Relaxed surfaces of MoGaAl (Cmcm)

Miller indices refer to the conventional cell with roughly a = 3.6 Å, b = 13.8 Å, c = 3.6 Å. A slab's termination, or an adsorbate's site, needn't be the most stable one. Unless it was free, the lattice is the bulk crystal's, which may come from another functional.

A (010) slab (4 Al, 4 Ga and 4 Mo atoms), relaxed in RPBE:
12
Lattice="3.6676 0 0 0 3.7399 0 0 0 26.4163" pbc="T T F"
Al 0 0.935 7.289
Mo 1.834 2.805 7.754
Ga 1.834 0.935 9.78
Ga 0 2.805 9.774
Mo 0 0.935 11.894
Al 1.834 2.805 12.295
Al 1.834 0.935 14.121
Mo 0 2.805 14.522
Ga 0 0.935 16.642
Ga 1.834 2.805 16.636
Mo 1.834 0.935 18.662
Al 0 2.805 19.128

A (010) slab with H added as an adsorbate (8 Al, 8 Ga, 1 H and 8 Mo atoms), relaxed in RPBE with the first 16 atoms held:
25
Lattice="3.6676 3.7399 0 -3.6676 3.7399 0 0 0 26.4163" pbc="T T F"
Al 0 0.935 6.039
Al 0 4.675 6.039
Mo -1.834 2.805 6.504
Mo 1.834 2.805 6.504
Ga 0 2.805 8.524
Ga -1.834 4.675 8.53
Ga 1.834 4.675 8.53
Ga 0 6.545 8.524
Mo 0 0.935 10.644
Mo 0 4.675 10.644
Al -1.834 2.805 11.045
Al 1.834 2.805 11.045
Al -1.834 4.675 12.871
Al 1.834 4.675 12.871
Mo 0 2.805 13.272
Mo 0 6.545 13.272
Ga -0.006 0.932 15.408
Ga -1.834 2.799 15.41
Ga 1.834 2.807 15.412
Ga 0.006 4.672 15.408
Mo 1.834 4.679 17.393
Mo -1.834 4.677 17.459
Al 0.001 2.808 17.955
Al -0.001 6.548 17.955
H -1.834 4.701 19.214

A (010) slab with H added as an adsorbate (8 Al, 8 Ga, 1 H and 8 Mo atoms), relaxed in RPBE with the first 16 atoms held:
25
Lattice="3.6676 3.7399 0 -3.6676 3.7399 0 0 0 26.4163" pbc="T T F"
Al 0 0.935 6.039
Al 0 4.675 6.039
Mo -1.834 2.805 6.504
Mo 1.834 2.805 6.504
Ga 0 2.805 8.524
Ga -1.834 4.675 8.53
Ga 1.834 4.675 8.53
Ga 0 6.545 8.524
Mo 0 0.935 10.644
Mo 0 4.675 10.644
Al -1.834 2.805 11.045
Al 1.834 2.805 11.045
Al -1.834 4.675 12.871
Al 1.834 4.675 12.871
Mo 0 2.805 13.272
Mo 0 6.545 13.272
Ga 0 0.935 15.362
Ga -1.834 2.805 15.374
Ga 1.834 2.805 15.374
Ga 0 4.675 15.374
Mo -1.912 4.675 17.419
Mo 1.912 4.675 17.419
Al 0 2.928 17.922
Al 0 6.421 17.922
H 0 0.935 18.432

A (131) slab (8 Al, 8 Ga and 8 Mo atoms), relaxed in RPBE with the first 12 atoms held:
24
Lattice="5.2381 0 0 -1.3862 7.8777 0 0 0 21.6165" pbc="T T F"
Al 0.616 1.768 9.56
Mo 3.184 7.056 9.581
Ga -0.719 4.57 9.661
Ga 1.9 4.613 9.686
Mo 3.235 2.127 9.766
Al 0.565 7.415 9.787
Al 3.287 0.463 11.83
Ga 1.952 3.265 11.931
Mo 0.616 5.751 11.85
Mo 0.668 0.821 12.036
Ga 4.571 3.307 11.955
Al 3.235 6.109 12.057
Al 3.357 3.361 7.145
Al 4.647 0.903 7.236
Ga -0.614 6.031 7.336
Ga 1.924 5.954 7.344
Mo 2.043 0.811 7.568
Mo 0.77 3.35 7.583
Mo 3.082 4.528 14.033
Mo 1.809 7.067 14.048
Ga 4.466 1.847 14.28
Ga 1.928 1.924 14.272
Al -0.795 6.975 14.38
Al 0.495 4.517 14.472

A (131) slab (8 Al, 8 Ga and 8 Mo atoms), relaxed in RPBE with the first 12 atoms held:
24
Lattice="5.2381 0 0 -1.3862 7.8777 0 0 0 21.6165" pbc="T T F"
Al 3.357 3.361 5.895
Al 4.647 0.903 5.986
Ga -0.614 6.031 6.086
Ga 1.924 5.954 6.094
Mo 2.043 0.811 6.318
Mo 0.77 3.35 6.333
Al 0.616 1.768 8.31
Mo 3.184 7.056 8.331
Ga -0.719 4.57 8.411
Ga 1.9 4.613 8.436
Mo 3.235 2.127 8.516
Al 0.565 7.415 8.537
Al 3.322 0.509 10.556
Ga 1.971 3.239 10.715
Mo 0.778 5.806 10.746
Al 3.414 6.117 10.722
Mo 0.68 0.793 10.837
Ga 4.591 3.272 10.75
Mo 3.188 4.541 12.759
Mo 1.909 7.037 12.751
Ga 2.017 1.879 13.062
Ga 4.548 1.891 13.075
Al -0.691 6.942 13.144
Al 0.605 4.477 13.278

A (131) slab with H added as an adsorbate (8 Al, 8 Ga, 1 H and 8 Mo atoms), relaxed in RPBE with the first 12 atoms held:
25
Lattice="5.2381 0 0 -1.3862 7.8777 0 0 0 21.6165" pbc="T T F"
Al 3.357 3.361 5.895
Al 4.647 0.903 5.986
Ga -0.614 6.031 6.086
Ga 1.924 5.954 6.094
Mo 2.043 0.811 6.318
Mo 0.77 3.35 6.333
Al 0.616 1.768 8.31
Mo 3.184 7.056 8.331
Ga -0.719 4.57 8.411
Ga 1.9 4.613 8.436
Mo 3.235 2.127 8.516
Al 0.565 7.415 8.537
Al 3.325 0.5 10.545
Ga 1.974 3.235 10.732
Ga 4.589 3.259 10.746
Mo 0.735 5.785 10.706
Al 3.371 6.115 10.723
Mo 0.69 0.795 10.822
Mo 3.16 4.609 12.774
Mo 1.927 7.126 12.8
Ga 2 1.831 13.106
Ga 4.542 1.84 13.12
Al -0.663 6.975 13.075
Al 0.565 4.392 13.172
H 2.076 5.546 13.998

A (131) slab with H added as an adsorbate (8 Al, 8 Ga, 1 H and 8 Mo atoms), relaxed in RPBE with the first 12 atoms held:
25
Lattice="5.2381 0 0 -1.3862 7.8777 0 0 0 21.6165" pbc="T T F"
Al 3.357 3.361 5.895
Al 4.647 0.903 5.986
Ga -0.614 6.031 6.086
Ga 1.924 5.954 6.094
Mo 2.043 0.811 6.318
Mo 0.77 3.35 6.333
Al 0.616 1.768 8.31
Mo 3.184 7.056 8.331
Ga -0.719 4.57 8.411
Ga 1.9 4.613 8.436
Mo 3.235 2.127 8.516
Al 0.565 7.415 8.537
Al 3.32 0.491 10.563
Ga 1.966 3.259 10.667
Mo 0.741 5.784 10.716
Al 3.377 6.085 10.696
Ga 4.587 3.261 10.768
Mo 0.68 0.774 10.875
Mo 3.179 4.566 12.74
Mo 1.901 7.107 12.821
Ga 2.018 2.014 12.987
Ga 4.551 1.854 13.126
Al -0.726 6.915 13.079
Al 0.589 4.455 13.232
H 0.691 7.311 14.186
